Relaxed crystal structures

NiRu (Pmmn), relaxed in r2SCAN:
{"group": "Pmmn", "origin": 2, "cell": {"a": 2.63, "b": 3.625, "c": 5.085}, "sites": [["Ni", "2a", 0.25, 0.25, 0.1134], ["Ru", "2a", 0.25, 0.25, 0.6243]]}

W2NiRu (Cmcm), relaxed in r2SCAN:
{"group": "Cmcm", "cell": {"a": 5.39, "b": 9.398, "c": 4.384}, "sites": [["Ni", "4c", 0, 0.3354, 0.25], ["Ru", "4c", 0, 0.8366, 0.25], ["W", "8g", 0.247, 0.088, 0.25]]}

Ta2NiRu (Cmcm), relaxed in r2SCAN:
{"group": "Cmcm", "cell": {"a": 6.285, "b": 8.911, "c": 4.286}, "sites": [["Ni", "4c", 0, 0.3319, 0.25], ["Ru", "4c", 0, 0.8775, 0.25], ["Ta", "8g", 0.2669, 0.1167, 0.25]]}

Sc2NiRu (Fm-3m), relaxed in r2SCAN:
{"group": "Fm-3m", "cell": {"a": 6.34}, "sites": [["Ni", "4a", 0, 0, 0], ["Ru", "4b", 0.5, 0.5, 0.5], ["Sc", "8c", 0.25, 0.25, 0.25]]}

Tc2NiRu (Cmcm), relaxed in r2SCAN:
{"group": "Cmcm", "cell": {"a": 5.269, "b": 9.268, "c": 4.264}, "sites": [["Ni", "4c", 0, 0.3327, 0.25], ["Ru", "4c", 0, 0.8293, 0.25], ["Tc", "8g", 0.2531, 0.084, 0.25]]}

W2NiRu (Pmmn), relaxed in r2SCAN:
{"group": "Pmmn", "origin": 2, "cell": {"a": 5.402, "b": 4.379, "c": 4.695}, "sites": [["Ni", "2a", 0.25, 0.25, 0.3275], ["Ru", "2b", 0.25, 0.75, 0.6703], ["W", "4f", 0.005, 0.25, 0.8226]]}

W2NiRu (Pmmn), relaxed in revTPSS:
{"group": "Pmmn", "origin": 2, "cell": {"a": 5.379, "b": 4.358, "c": 4.676}, "sites": [["Ni", "2a", 0.25, 0.25, 0.3276], ["Ru", "2b", 0.25, 0.75, 0.6698], ["W", "4f", 0.0042, 0.25, 0.8231]]}

Mo2NiRu (Pmmn), relaxed in r2SCAN:
{"group": "Pmmn", "origin": 2, "cell": {"a": 5.363, "b": 4.358, "c": 4.696}, "sites": [["Ni", "2a", 0.25, 0.25, 0.3299], ["Ru", "2b", 0.25, 0.75, 0.6685], ["Mo", "4f", 0.0057, 0.25, 0.8242]]}

W2NiRu (I4/mmm), relaxed in r2SCAN:
{"group": "I4/mmm", "cell": {"a": 3.821, "c": 7.621}, "sites": [["Ni", "2a", 0, 0, 0], ["Ru", "2b", 0, 0, 0.5], ["W", "4d", 0, 0.5, 0.25]]}

W2NiRu (P4/mmm), relaxed in r2SCAN:
{"group": "P4/mmm", "cell": {"a": 3.812, "c": 3.823}, "sites": [["Ni", "1a", 0, 0, 0], ["Ru", "1c", 0.5, 0.5, 0], ["W", "2e", 0, 0.5, 0.5]]}

Mo2NiRu (I4/mmm), relaxed in r2SCAN:
{"group": "I4/mmm", "cell": {"a": 3.803, "c": 7.598}, "sites": [["Ni", "2a", 0, 0, 0], ["Ru", "2b", 0, 0, 0.5], ["Mo", "4d", 0, 0.5, 0.25]]}
